Relaxed structures: amorphous Ga17Si12Se71

A learned potential made each cell by melting and quenching, and DFT then relaxed it at 0 K.

A cell of the glass, with its volume free (Ga16Se69Si12), relaxed in r2SCAN+rVV10:
97
Lattice="13.9896 0 0 0 13.9896 0 0 0 13.9896" pbc="T T T"
Ga 0.672 2.664 0.173
Se 2.472 1.141 0.606
Se 4.496 7.149 0.614
Si 5.686 9.101 0.575
Se 1.117 4.904 0.694
Se 9.965 4.688 0.756
Se 10.505 12.201 0.817
Si 1.147 13.353 0.949
Se 6.659 2.769 0.987
Se 6.84 12.864 1.094
Se 1.745 9.852 1.472
Se 12.832 2.204 1.763
Se 11.696 10.46 1.841
Se 13.007 13.914 1.875
Se 8.27 5.511 2.257
Si 8.789 12.779 2.312
Se 2.212 12.034 2.481
Se 8.939 7.687 2.664
Se 5.473 9.782 2.75
Si 4.216 7.899 2.759
Se 9.319 0.86 3.101
Se 4.584 0.895 3.333
Se 2.024 8.355 3.33
Se 4.094 4.541 3.35
Se 12.17 5.737 3.354
Se 8.485 11.19 3.862
Se 5.407 6.414 4.089
Ga 10.839 10.847 4.075
Se 0.672 3.37 4.396
Ga 10.421 6.986 4.411
Si 4.928 2.725 4.659
Si 7.795 0.944 4.845
Se 11.838 12.923 4.928
Se 5.893 13.645 4.885
Se 7.128 3.135 4.958
Si 12.807 4.488 5.138
Ga 2.495 4.487 5.389
Se 13.899 11.928 5.435
Se 11.469 8.962 5.511
Se 11.436 2.706 5.558
Se 1.268 13.819 5.643
Se 9.182 5.487 5.901
Se 2.201 6.699 6.038
Se 7.511 9.051 6.261
Se 9.096 0.327 6.532
Se 3.706 2.751 6.542
Se 2.105 10.103 6.715
Se 4.455 9.706 6.823
Se 13.013 5.855 6.97
Ga 9.695 9.181 7.198
Ga 7.723 6.93 7.294
Ga 4.159 7.371 7.267
Ga 10.769 5.527 7.763
Ga 0.745 0.392 7.92
Ga 12.091 2.48 7.857
Se 0.536 2.824 8.047
Se 5.774 5.889 8.109
Se 12.29 13.91 8.18
Ga 7.491 0.465 8.333
Se 9.991 11.289 8.301
Se 6.155 12.523 8.338
Se 6.273 2.505 8.753
Si 1.535 9.588 8.845
Se 9.686 7.404 8.9
Se 13.278 9.286 8.867
Se 10.736 3.707 9.34
Se 2.421 7.443 9.304
Ga 7.774 11.249 9.448
Se 2.085 13.55 9.69
Ga 11.756 10.789 9.956
Se 9.093 0.892 10.146
Se 6.802 9.14 10.106
Ga 0.828 3.43 10.378
Se 2.79 10.712 10.414
Se 12.191 13.19 10.465
Se 3.245 3.434 10.568
Si 7.266 2.132 10.727
Se 13.736 5.463 10.784
Se 3.465 8.518 11.188
Ga 0.475 13.755 11.415
Se 7.832 4.148 11.671
Se 8.256 11.993 11.736
Se 5.894 0.736 12.011
Se 13.64 1.984 12.005
Se 3.604 5.239 11.968
Se 11.344 7.726 12.014
Se 10.793 10.014 12.021
Si 6.949 10.16 12.104
Ga 1.292 5.897 12.527
Se 0.868 8.258 12.973
Se 4.86 10.618 13.054
Se 0.557 12.094 13.144
Se 9.401 1.207 13.45
Si 8.48 3.321 13.7
Se 12.756 7.521 13.837
Se 7.803 8.865 13.788
Si 7.179 0.806 13.904

A cell of the glass, with its volume free (Ga18Se73Si12), relaxed in r2SCAN+rVV10:
103
Lattice="14.3662 0 0 0 14.3662 0 0 0 14.3662" pbc="T T T"
Ga 3.091 2.057 0.674
Se 10.94 9.316 0.777
Se 1.934 10.649 0.759
Se 3.816 14.063 0.88
Se 0.133 14.324 0.924
Ga 8.925 1.105 1.028
Si 14.236 9.803 0.997
Se 5.377 3.075 1.09
Se 14.238 7.513 1.198
Se 10.804 13.905 1.339
Se 3.522 6.745 1.455
Se 7.29 13.7 1.609
Se 10.946 5.612 1.688
Ga 5.747 7.563 1.805
Si 12.049 7.605 1.823
Se 5.599 9.951 1.867
Ga 5.575 0.911 2.257
Se 1.889 3.076 2.429
Ga 12.754 0.502 2.528
Ga 3.827 4.387 2.515
Se 13.637 10.921 2.909
Se 8.655 2.493 2.992
Se 7.234 6.288 3.144
Ga 9.226 13.252 3.07
Se 12.768 2.649 3.636
Se 9.39 11.021 3.722
Se 12.009 7.767 4.138
Se 4.867 1.316 4.449
Si 13.679 9.297 4.486
Se 9.068 0.819 4.644
Se 3.842 5.325 4.723
Se 12.76 13.62 4.668
Si 5.836 6.307 4.957
Se 2.198 12.222 5.044
Se 1.328 8.431 5.113
Si 13.453 1.293 5.289
Se 10.046 5.119 5.267
Ga 6.746 0.412 5.521
Se 5.451 8.555 5.53
Se 6.054 12.342 5.5
Se 1.436 1.386 5.635
Ga 8.242 11.261 5.756
Se 8.195 3.896 6.116
Se 7.706 8.85 6.3
Se 12.518 10.249 6.287
Ga 1.901 10.336 6.444
Si 1.844 13.77 6.603
Se 6.77 5.562 6.918
Se 13.123 5.762 6.917
Si 11.085 4.782 7.264
Se 13.325 2.038 7.43
Se 9.542 12.186 7.45
Se 6.449 1.558 7.606
Ga 5.111 12.414 7.703
Se 11.068 2.571 7.877
Se 14.154 10.56 7.885
Se 3.539 14.248 8.173
Se 3.548 10.488 8.331
Se 0.348 12.984 8.326
Se 7.529 8.898 8.646
Se 9.987 6.03 8.843
Se 1.325 7.25 8.815
Se 8.243 1.059 9.044
Si 13.782 5.966 9.078
Ga 8.401 11.098 9.186
Se 2.068 3.588 9.306
Ga 2.507 12.38 9.538
Se 4.742 6.842 9.594
Se 11.451 13.685 9.664
Se 6.276 12.28 9.837
Se 14.266 3.972 10.145
Se 7.223 4.184 10.179
Ga 2.758 5.678 10.183
Se 11.639 11.488 10.445
Se 9.512 4.502 10.568
Se 12.576 7.184 10.59
Si 7.085 0.02 10.674
Si 6.216 6.029 11.116
Ga 0.438 7.903 11.073
Se 0.543 10.233 11.269
Se 9.492 11.045 11.309
Se 14.12 0.627 11.49
Se 11.747 0.657 11.541
Se 5.309 1.058 11.575
Se 7.777 7.677 11.691
Se 2.672 12.816 11.931
Se 8.809 14.169 12.23
Se 1.633 6.183 12.357
Se 4.246 9.105 12.434
Se 12.478 4.66 12.821
Ga 2.275 10.572 12.803
Se 2.065 2.414 12.948
Se 5.243 5.177 12.93
Ga 4.776 13.59 13.047
Se 8.636 1.992 13.219
Se 6.532 11.882 13.166
Ga 3.678 6.893 13.407
Si 0.084 1.477 13.578
Se 10.478 5.447 13.743
Se 12.652 10.229 13.761
Se 7.357 8.288 13.976
Si 5.755 9.962 13.981
Se 12.644 2.708 14.232

A cell of the glass, with its volume free (Ga16Se69Si12), relaxed in r2SCAN+rVV10:
97
Lattice="14.1308 0 0 0 14.1308 0 0 0 14.1308" pbc="T T T"
Se 3.411 0.512 0.07
Se 2.468 7.619 0.143
Se 11.008 0.121 0.331
Si 0.696 6.331 0.524
Ga 5.769 0.226 0.614
Se 13.753 10.141 0.734
Si 6.364 5.853 0.874
Ga 2.973 12.342 0.876
Se 10.498 11.975 0.99
Se 4.638 4.463 1.299
Se 0.486 12.267 1.345
Se 6.723 12.309 1.413
Si 12.125 6.319 1.569
Se 11.645 4.088 1.76
Se 10.267 7.632 1.888
Se 9.344 3.993 2.301
Se 6.458 1.623 2.417
Se 14.06 6.437 2.734
Se 6.901 6.493 3.02
Se 9.484 0.401 3.092
Si 7.31 13.748 3.067
Si 9.103 6.071 3.188
Se 3.527 12.634 3.187
Se 1.142 2.735 3.319
Se 1.762 9.357 3.576
Ga 1.382 11.744 3.663
Se 8.613 10.098 3.792
Ga 10.424 8.628 4.393
Se 3.112 5.74 4.496
Se 12.568 9.504 4.755
Se 10.566 13.227 4.752
Se 12.061 2.36 4.874
Se 4.268 2.104 5.036
Si 2.498 3.571 4.959
Se 6.851 12.921 5.16
Si 0.111 2.052 5.282
Se 9.823 6.464 5.269
Si 8.829 11.755 5.299
Se 13.944 12.472 5.309
Ga 2.475 9.304 5.826
Se 6.472 4.943 6.226
Se 4.791 8.378 6.175
Se 0.912 0.186 6.306
Si 4.489 6.091 6.294
Ga 10.854 1.081 6.484
Se 1.107 3.508 6.766
Se 9.075 2.682 6.892
Ga 12.949 8.699 6.961
Se 2.914 11.323 7.017
Se 1.103 7.681 7.067
Se 9.657 10.876 7.2
Se 4.556 1.754 7.331
Si 5.394 3.8 7.876
Se 11.343 7.367 8.038
Ga 4.417 9.941 8.206
Se 3.708 5.315 8.287
Se 11.703 14.046 8.328
Se 7.585 13.967 8.4
Se 13.675 10.604 8.519
Ga 9.735 12.772 8.686
Se 6.656 10.385 8.802
Si 8.291 1.999 8.878
Ga 1.078 8.758 9.266
Se 13.477 3.108 9.64
Se 6.633 3.315 9.756
Ga 6.323 12.417 9.885
Se 0.547 13.508 10.003
Se 4.042 13.058 10.113
Se 7.188 6.874 10.171
Ga 11.999 8.043 10.214
Se 3.3 9.073 10.215
Se 12.155 10.511 10.343
Se 9.724 1.917 10.685
Se 10.166 4.254 10.711
Se 0.061 7.302 10.792
Se 2.95 2.465 10.942
Se 8.619 8.59 10.855
Ga 0.729 1.589 10.98
Se 9.703 12.101 11.065
Se 12.412 4.187 11.4
Ga 3.101 11.191 11.477
Se 4.35 5.389 11.562
Ga 4.118 0.634 11.87
Se 10.37 7.353 11.853
Se 0.993 12.262 11.921
Se 7.512 12.578 12.02
Si 6.332 6.261 12.205
Se 6.636 0.76 12.463
Se 12.354 13.872 12.575
Se 13.83 1.431 13.219
Se 7.737 4.872 13.439
Se 4.079 10.795 13.596
Ga 3.301 5.393 13.696
Se 12.871 7.146 13.717
Se 11.806 10.753 13.661
Se 1.153 4.283 13.815
Se 6.026 7.824 13.842

A cell of the glass, with its volume free (Ga18Se73Si12), relaxed in r2SCAN+rVV10:
103
Lattice="14.4497 0 0 0 14.4497 0 0 0 14.4497" pbc="T T T"
Ga 7.211 4.811 0.011
Se 11.109 5.766 0.237
Se 12.536 9.29 0.162
Se 14.196 12.749 0.872
Ga 2.49 9.253 1.014
Se 3.489 3.736 1.061
Se 14.42 4.321 1.296
Ga 3.384 6.078 1.556
Se 10.18 9.369 1.595
Se 11.974 12.4 1.691
Si 12.355 5.044 2.035
Se 5.452 0.942 2.194
Se 5.469 7.171 2.196
Se 6.882 4.463 2.407
Se 0.6 9.718 2.352
Se 4.498 9.317 2.522
Si 4.983 3.149 2.626
Se 8.209 13.707 2.765
Se 14.165 1.088 3.031
Se 11.042 3.451 2.998
Si 0.376 13.368 3.007
Se 8.095 9.283 3.064
Se 2.583 13.047 3.4
Se 12.895 6.728 3.487
Ga 10.935 8.069 3.529
Se 2.02 6.281 3.607
Si 6.66 0.353 4.047
Se 8.754 7.243 4.083
Ga 1.46 8.619 4.245
Se 9.67 12.9 4.426
Se 4.092 2.991 4.725
Se 13.75 12.26 4.681
Se 7.907 2.131 4.923
Ga 8.893 10.719 4.932
Se 3.499 9.774 5.078
Ga 11.833 3.579 5.249
Ga 3.598 5.249 5.163
Se 11.175 9.86 5.335
Ga 14.286 1.332 5.375
Se 14.294 3.808 5.526
Se 5.634 6.53 5.596
Ga 1.496 12.875 5.562
Se 5.522 13.636 5.579
Se 14.375 8.492 6.097
Se 11.834 1.267 6.297
Se 10.274 4.744 6.626
Se 7.224 10.039 6.589
Ga 3.945 7.904 6.694
Se 1.376 0.396 6.865
Se 2.23 6.008 7.048
Se 2.48 11.181 7.077
Se 7.355 2.374 7.151
Se 11.001 8.568 7.288
Ga 6.45 0.127 7.594
Si 0.553 10.015 7.629
Ga 14.219 3.818 7.917
Ga 8.691 8.602 7.869
Ga 5.965 6.239 8.076
Se 13.352 11.496 8.22
Se 8.434 13.476 8.327
Se 12.298 2.166 8.465
Si 11.351 4.429 8.592
Se 13.192 5.78 8.71
Se 8.202 6.49 8.699
Ga 7.265 11.501 8.661
Se 5.357 4.069 8.859
Se 4.678 8.123 8.892
Ga 3.123 4.831 8.966
Se 4.605 0.499 9.104
Se 1.541 2.863 9.268
Se 0.989 9.102 9.691
Se 5.147 11.242 9.743
Se 8.747 10.039 10.026
Si 13.596 10.351 10.18
Se 7.931 1.71 10.559
Se 10.289 4.765 10.561
Si 4.77 13.304 10.623
Se 11.947 8.897 10.858
Se 2.547 5.766 11.084
Si 1.196 3.99 11.336
Se 7.05 9.164 11.421
Se 2.565 13.315 11.367
Ga 9.889 2.64 11.608
Se 11.763 1.183 11.934
Se 13.516 4.594 11.912
Se 8.125 7.112 11.92
Se 13.585 11.784 11.962
Si 6.937 2.489 12.424
Se 6.2 13.45 12.386
Se 5.765 4.424 12.588
Si 11.913 10.361 12.601
Se 1.514 2.396 12.952
Se 9.904 11.375 13.025
Se 5.313 1.066 13.111
Se 3.048 10.421 13.429
Se 2.804 12.743 13.634
Si 13.997 3.285 13.74
Se 12.769 7.068 13.705
Se 8.762 2.871 13.859
Se 12.318 1.796 14.143
Se 2.465 7.252 14.195
Se 10.85 13.174 14.244
Se 7.898 7.178 14.254

A cell of the glass, with its volume free (Ga16Se69Si12), relaxed in r2SCAN+rVV10:
97
Lattice="14.1141 0 0 0 14.1141 0 0 0 14.1141" pbc="T T T"
Se 13.84 12.51 0.044
Se 4.259 4.976 0.184
Se 12.691 8.511 0.183
Se 3.134 0.148 0.46
Ga 9.595 11.365 0.661
Se 7.887 13.064 0.821
Si 2.72 6.294 1.289
Si 1.016 13.9 1.283
Se 0.092 1.873 1.531
Se 1.555 9.788 1.563
Se 7.225 5.501 1.711
Se 8.036 9.656 1.838
Se 3.35 8.334 2.212
Si 12.055 9.409 2.172
Se 11.311 11.539 2.302
Se 10.631 4.286 2.373
Si 7.23 11.737 2.527
Se 13.912 6.46 2.593
Se 1.617 5.045 2.961
Se 5.932 6.941 2.991
Se 5.017 11.644 3.005
Se 0.019 9.463 3.315
Se 7.802 1.841 3.417
Ga 8.335 4.135 3.418
Se 10.718 8.186 3.529
Se 1.06 13.252 3.477
Si 13.851 1 3.6
Ga 11.737 5.999 3.714
Se 11.654 0.512 3.968
Se 8.106 12.345 4.55
Se 4.516 3.828 4.663
Si 5.764 5.666 4.941
Si 5.863 12.339 5.031
Ga 6.223 2.084 5.175
Se 0.113 2.529 5.264
Se 7.936 5.326 5.51
Se 12.252 11.677 5.655
Se 4.849 0.117 5.755
Si 12.148 1.763 5.807
Se 11.8 5.322 6.007
Se 10.537 3.355 6.056
Se 6.559 8.834 6.175
Se 4.794 7.189 6.355
Se 5.505 10.85 6.788
Se 1.201 13.306 6.821
Se 12.512 8.17 6.999
Se 7.244 2.864 7.244
Se 1.337 5.785 7.388
Si 11.874 10.282 7.404
Si 13.161 12.891 7.38
Se 9.561 10.364 7.5
Se 2.147 9.567 7.567
Se 11.903 0.643 7.795
Ga 0.507 7.977 8.097
Se 6.885 0.861 8.564
Ga 2.141 14.011 8.864
Se 3.214 2.134 8.991
Se 12.795 11.454 9.135
Se 8.03 7.326 9.332
Se 3.912 12.502 9.323
Si 0.922 5.397 9.532
Se 13.865 3.384 9.593
Se 9.087 9.419 9.642
Ga 2.632 10.443 9.656
Se 10.287 4.313 9.931
Se 8.835 0.887 9.999
Ga 5.395 1.983 10.213
Se 11.475 8.239 10.365
Se 3.007 5.453 10.545
Se 14.019 7.24 10.471
Se 4.798 9.246 10.452
Se 6.364 4.117 10.735
Ga 1.57 2.216 10.786
Ga 9.746 6.467 10.773
Se 0.62 14.063 10.755
Ga 8.446 3.03 10.98
Se 6.357 10.925 11.087
Ga 12.089 3.434 11.373
Se 1.154 10.135 11.46
Ga 4.831 12.8 11.573
Se 11.445 1.11 11.67
Se 5.591 0.772 12.227
Ga 1.271 12.286 12.384
Se 10.177 11.015 12.519
Se 3.896 8.642 12.574
Si 2.546 5.014 12.76
Ga 10.889 8.795 12.795
Se 1.766 2.914 12.984
Se 9.25 6.886 13.136
Se 12.609 4.724 13.24
Se 5.963 7.864 13.353
Se 8.833 3.018 13.498
Se 3.435 12.136 13.55
Se 1.297 6.699 13.667
Se 6.886 10.004 13.744
Se 10.543 1.361 13.801
Ga 10.418 4.899 14.085

A cell of the glass, with its volume free (Ga18Se73Si12), relaxed in r2SCAN+rVV10:
103
Lattice="14.279 0 0 0 14.279 0 0 0 14.279" pbc="T T T"
Se 6.278 5.463 0.129
Se 5.387 7.576 0.591
Se 10.135 12.975 0.75
Se 13.562 4.572 0.751
Se 6.48 10.04 1.098
Si 3.088 0.331 1.179
Se 1.652 7.654 1.349
Si 10.426 2.643 1.441
Si 11.311 11.144 1.391
Se 5.341 14.277 1.49
Se 12.294 6.395 1.566
Se 1.805 12.781 1.705
Se 4.339 10.606 1.849
Se 9.866 9.382 1.905
Se 8.545 1.374 2.001
Se 12.389 1.786 2.114
Se 9.695 4.601 2.533
Ga 3.805 7.273 2.528
Se 2.76 2.045 2.613
Ga 11.445 13.906 2.629
Se 7.65 3.398 2.811
Se 12.776 11.954 2.895
Ga 14.141 7.168 2.965
Si 7.987 10.187 2.958
Se 4.213 5.185 3.464
Se 7.595 12.301 3.5
Se 3.757 9.268 3.844
Se 13.819 9.166 4.135
Se 1.782 0.488 4.407
Se 7.344 8.602 4.46
Se 0.165 5.477 4.72
Se 10.808 7.082 4.71
Se 10.619 0.075 4.893
Se 5.603 1.411 4.864
Ga 2.586 5.611 5.12
Ga 9.08 12.48 5.418
Si 9.352 8.642 5.557
Se 10.512 10.567 5.591
Se 4.51 11.939 5.717
Ga 3.922 14.22 5.726
Se 0.283 12.853 5.842
Ga 0.287 7.766 5.908
Se 7.58 4.702 6.049
Se 2.711 7.782 6.115
Se 9.007 2.829 6.199
Ga 12.633 14.195 6.402
Ga 1.4 1.803 6.523
Ga 7.152 1.055 6.62
Se 3.121 3.633 6.592
Se 13.364 2.177 6.764
Ga 11.265 6.976 7.048
Se 7.903 13.242 7.323
Se 9.013 7.768 7.657
Se 13.116 8.292 7.779
Se 5.433 9.278 7.832
Si 4.155 11.193 7.825
Se 2.933 0.461 7.926
Se 11.473 12.87 8.049
Se 11.905 4.79 8.118
Ga 1.26 12.916 8.072
Ga 6.542 4.334 8.177
Ga 9.949 3.401 8.443
Se 2.045 10.693 8.451
Se 1.185 5.988 8.588
Se 6.079 1.995 8.67
Si 3.033 4.701 8.664
Se 4.912 5.983 8.69
Se 8.644 10.379 9.307
Se 9.754 1.11 9.542
Si 6.358 10.356 9.592
Se 5.201 12.313 9.584
Se 8.406 4.634 9.838
Se 0.313 14.092 9.933
Si 12.532 13.237 9.976
Se 12.034 6.591 10.134
Ga 7.76 2.327 10.427
Se 3.028 3.331 10.496
Ga 14.224 5.369 10.498
Se 12.374 11.089 10.81
Se 8.784 11.952 11.072
Se 11.324 0.522 11.277
Se 13.61 3.268 11.304
Se 2.998 7.159 11.665
Se 5.849 9.418 11.653
Si 3.606 4.968 12.019
Se 5.913 5.332 12.07
Se 0.681 7.062 12.177
Se 7.964 8.556 12.172
Se 11.229 6.37 12.309
Se 6.709 2.138 12.543
Se 1.417 11.121 12.618
Si 13.418 11.4 12.785
Ga 12.223 4.218 12.942
Se 9.029 10.481 12.942
Se 7.759 0.097 13.129
Se 2.581 0.556 13.231
Se 10.235 2.988 13.5
Se 13.311 13.549 13.565
Si 1.268 13.067 13.777
Se 5.966 13.053 13.84
Se 2.889 4.135 13.973
Ga 1.222 5.792 14.207
Se 12.511 9.83 14.181
